Relaxed structures from a DFT study of the Σ11 (113)[1-10] symmetric tilt grain boundary in diamond-cubic Ge

They can include metastable forms and reference structures, such as a clean host or a free molecule. Learned potentials proposed many of the starting structures, and made any amorphous part.

One form of the boundary (Ge72), relaxed in r2SCAN:
72
Lattice="8.028 0 0 2.007 6.6565 0 0 0 31.9087" pbc="T T T"
Ge 8.028 4.216 0.177
Ge 4 4.255 0.358
Ge 6.082 3.713 1.546
Ge 1.933 3.58 1.558
Ge 6.044 1.307 2.018
Ge 2.008 1.143 2.087
Ge 7.98 0.573 3.364
Ge 4.086 0.684 3.393
Ge 9.31 4.849 3.562
Ge 6.74 4.921 3.589
Ge 7.999 1.875 5.488
Ge 4.03 2.124 5.488
Ge 1.888 3.448 5.488
Ge 6.122 3.496 5.488
Ge 9.31 4.849 7.413
Ge 6.74 4.921 7.387
Ge 7.98 0.573 7.612
Ge 4.086 0.684 7.583
Ge 2.008 1.143 8.889
Ge 6.044 1.307 8.958
Ge 1.933 3.58 9.418
Ge 6.082 3.713 9.43
Ge 4 4.255 10.618
Ge 8.028 4.216 10.798
Ge 1.999 0.009 11.085
Ge 6.034 0.011 11.084
Ge 4.021 0.595 12.379
Ge 8.023 0.62 12.396
Ge 4.038 3.025 12.766
Ge 8.004 3.02 12.897
Ge 2.031 3.637 14.034
Ge 5.997 3.631 14.164
Ge 2.012 6.036 14.534
Ge 6.014 6.062 14.551
Ge 4.001 6.646 15.846
Ge 8.036 6.647 15.845
Ge 2.007 2.441 16.132
Ge 6.035 2.402 16.312
Ge 3.953 2.944 17.501
Ge 8.103 3.076 17.512
Ge 3.991 5.349 17.972
Ge 8.027 5.514 18.041
Ge 5.949 5.972 19.347
Ge 2.055 6.083 19.318
Ge 3.295 1.736 19.544
Ge 0.725 1.807 19.517
Ge 3.913 3.16 21.442
Ge 8.147 3.208 21.442
Ge 6.005 4.532 21.442
Ge 2.036 4.782 21.442
Ge 3.295 1.736 23.341
Ge 0.725 1.807 23.368
Ge 5.949 5.972 23.538
Ge 2.055 6.083 23.566
Ge 8.027 5.514 24.844
Ge 3.991 5.349 24.912
Ge 3.953 2.944 25.384
Ge 8.103 3.076 25.372
Ge 6.035 2.402 26.572
Ge 2.007 2.441 26.753
Ge 4.001 6.646 27.039
Ge 8.036 6.647 27.039
Ge 6.014 6.062 28.333
Ge 2.012 6.036 28.351
Ge 5.997 3.631 28.721
Ge 2.031 3.637 28.851
Ge 8.004 3.02 29.988
Ge 4.038 3.025 30.118
Ge 4.021 0.595 30.506
Ge 8.023 0.62 30.488
Ge 1.999 0.009 31.799
Ge 6.034 0.011 31.8

One form of the boundary (Ge72), relaxed in r2SCAN:
72
Lattice="8.028 0 0 2.007 6.6565 0 0 0 31.8227" pbc="T T T"
Ge 2.043 3.623 0.181
Ge 5.986 3.645 0.348
Ge 8.063 3.011 1.449
Ge 3.978 3.034 1.616
Ge 8.035 0.607 1.93
Ge 4.006 0.608 2.019
Ge 1.971 0.014 3.288
Ge 6.055 0.004 3.26
Ge 8.081 4.207 3.554
Ge 3.978 4.265 3.763
Ge 6.099 3.683 4.883
Ge 1.941 3.612 5.002
Ge 6.049 1.291 5.386
Ge 1.965 1.156 5.477
Ge 4.061 0.597 6.679
Ge 7.959 0.654 6.827
Ge 6.728 4.872 6.949
Ge 9.304 4.902 6.997
Ge 3.998 2.002 8.714
Ge 6.003 3.475 8.847
Ge 1.989 3.475 8.861
Ge 8.012 2.002 8.995
Ge 5.29 4.902 10.711
Ge 2.714 4.872 10.759
Ge 3.945 0.654 10.882
Ge 8.075 0.597 11.029
Ge 5.979 1.156 12.232
Ge 2.035 1.291 12.322
Ge 5.955 3.612 12.706
Ge 2.085 3.683 12.825
Ge 7.992 4.265 13.946
Ge 4.067 4.207 14.154
Ge 2.041 0.004 14.448
Ge 5.985 0.014 14.421
Ge 8.02 0.608 15.689
Ge 4.021 0.607 15.778
Ge 7.992 3.034 16.092
Ge 4.049 3.011 16.259
Ge 1.972 3.645 17.36
Ge 6.057 3.623 17.527
Ge 2 6.049 17.841
Ge 6.029 6.049 17.931
Ge 8.064 6.642 19.199
Ge 3.98 6.653 19.171
Ge 1.954 2.45 19.465
Ge 6.057 2.392 19.674
Ge 3.936 2.973 20.794
Ge 8.094 3.044 20.913
Ge 3.986 5.366 21.297
Ge 8.07 5.5 21.388
Ge 5.974 6.059 22.59
Ge 2.076 6.002 22.738
Ge 0.731 1.754 22.909
Ge 3.307 1.784 22.86
Ge 6.037 4.654 24.625
Ge 4.032 3.182 24.759
Ge 8.046 3.182 24.772
Ge 2.023 4.654 24.906
Ge 4.745 1.754 26.622
Ge 7.321 1.784 26.671
Ge 6.09 6.002 26.793
Ge 1.96 6.059 26.94
Ge 4.056 5.5 28.143
Ge 8 5.366 28.234
Ge 4.08 3.044 28.617
Ge 7.95 2.973 28.737
Ge 2.043 2.392 29.857
Ge 5.968 2.45 30.066
Ge 4.05 6.642 30.332
Ge 7.994 6.653 30.359
Ge 2.015 6.049 31.6
Ge 6.014 6.049 31.69

The cleaved cell (Ge72), relaxed in r2SCAN with forces of up to 0.10 eV/Å left:
72
Lattice="8.028 0 0 2.007 6.6565 0 0 0 44.9087" pbc="T T F"
Ge 1.943 3.638 7.229
Ge 3.853 1.936 7.473
Ge 8.061 2.323 8.096
Ge 5.777 3.256 8.158
Ge 9.272 4.749 9.401
Ge 6.717 5.06 9.484
Ge 8.004 0.517 9.791
Ge 4.109 0.826 9.765
Ge 2.021 1.135 11.071
Ge 6.08 1.262 11.164
Ge 1.923 3.585 11.491
Ge 6.095 3.705 11.523
Ge 3.999 4.233 12.711
Ge 8.047 4.215 12.907
Ge 4.028 6.638 13.246
Ge 8.05 6.645 13.28
Ge 4.026 0.574 14.549
Ge 8.045 0.595 14.557
Ge 4.04 3.014 14.881
Ge 8.006 3.004 15.009
Ge 2.035 3.623 16.158
Ge 6.001 3.613 16.288
Ge 2.023 6.016 16.69
Ge 6.021 6.04 16.709
Ge 4.01 6.623 17.999
Ge 8.044 6.627 17.992
Ge 2.015 2.422 18.26
Ge 6.04 2.384 18.443
Ge 3.959 2.923 19.635
Ge 8.11 3.058 19.646
Ge 3.997 5.325 20.118
Ge 8.037 5.491 20.183
Ge 5.957 5.948 21.485
Ge 2.063 6.061 21.459
Ge 3.301 1.711 21.68
Ge 0.732 1.785 21.65
Ge 3.925 3.135 23.579
Ge 8.157 3.186 23.576
Ge 6.015 4.508 23.576
Ge 2.047 4.757 23.578
Ge 3.303 1.708 25.479
Ge 0.733 1.784 25.502
Ge 5.958 5.945 25.668
Ge 2.062 6.06 25.698
Ge 3.998 5.323 27.037
Ge 8.035 5.493 26.976
Ge 3.96 2.922 27.524
Ge 8.111 3.057 27.503
Ge 6.047 2.384 28.709
Ge 2.009 2.415 28.892
Ge 4.012 6.616 29.158
Ge 8.042 6.629 29.168
Ge 2.023 6.014 30.462
Ge 6.021 6.048 30.461
Ge 6.01 3.619 30.862
Ge 2.036 3.625 30.99
Ge 8.013 2.988 32.138
Ge 4.046 3.019 32.25
Ge 4.012 0.588 32.626
Ge 8.048 0.581 32.602
Ge 8.045 6.648 33.873
Ge 2.011 0.014 33.954
Ge 8.02 4.208 34.261
Ge 4.015 4.243 34.409
Ge 1.975 3.536 35.622
Ge 6.054 3.601 35.638
Ge 6.058 1.117 36.078
Ge 1.983 1.105 36.177
Ge 9.302 5.278 37.21
Ge 6.808 5.281 37.25
Ge 4.045 0.889 37.594
Ge 8.018 0.878 37.679

The cleaved cell (Ge72), relaxed in r2SCAN:
72
Lattice="8.028 0 0 2.007 6.6565 0 0 0 44.9087" pbc="T T F"
Ge 4.019 2.078 7.119
Ge 7.363 2.566 7.251
Ge 1.774 3.024 7.593
Ge 6.877 4.757 8.813
Ge 9.378 5.06 8.99
Ge 4.029 0.597 9.159
Ge 7.988 0.867 9.177
Ge 2.018 1.193 10.535
Ge 5.991 1.283 10.579
Ge 6.091 3.725 10.943
Ge 1.996 3.666 10.997
Ge 4.058 4.301 12.208
Ge 8.024 4.205 12.353
Ge 1.991 0.046 12.714
Ge 8.022 6.652 12.697
Ge 4.019 0.622 13.994
Ge 8.005 0.617 14.013
Ge 4.059 3.056 14.358
Ge 8.007 3.025 14.472
Ge 2.036 3.648 15.619
Ge 6.014 3.656 15.759
Ge 2.005 6.042 16.147
Ge 6.019 6.085 16.162
Ge 1.994 0 17.449
Ge 6.03 0.011 17.455
Ge 2.012 2.453 17.723
Ge 6.046 2.424 17.911
Ge 3.959 2.957 19.096
Ge 8.113 3.096 19.112
Ge 3.993 5.361 19.574
Ge 8.033 5.531 19.644
Ge 5.954 5.984 20.946
Ge 2.061 6.1 20.918
Ge 3.302 1.749 21.142
Ge 0.734 1.823 21.114
Ge 3.923 3.174 23.043
Ge 8.157 3.222 23.041
Ge 6.016 4.543 23.037
Ge 2.043 4.796 23.038
Ge 3.304 1.747 24.942
Ge 0.731 1.827 24.972
Ge 5.961 5.984 25.127
Ge 2.057 6.102 25.159
Ge 8.034 5.536 26.448
Ge 3.997 5.351 26.48
Ge 3.964 2.956 26.988
Ge 8.109 3.101 26.978
Ge 6.045 2.431 28.193
Ge 2.014 2.448 28.352
Ge 6.035 0.018 28.649
Ge 4.007 6.648 28.59
Ge 2.04 6.028 29.913
Ge 5.998 6.086 29.911
Ge 6.011 3.665 30.356
Ge 2.04 3.642 30.456
Ge 8.021 3.012 31.616
Ge 4.044 3.084 31.754
Ge 8.078 0.604 32.046
Ge 3.972 0.64 32.072
Ge 8.032 6.557 33.172
Ge 2.011 0.09 33.487
Ge 8.082 4.168 33.756
Ge 3.973 4.325 33.921
Ge 6.055 3.678 35.042
Ge 5.991 1.167 35.243
Ge 1.969 3.778 35.296
Ge 1.979 1.316 35.7
Ge 4.178 0.612 36.822
Ge 7.84 0.592 36.776
Ge 6.943 4.799 37.13
Ge 1.478 4.825 37.553
Ge 6.198 2.322 37.789
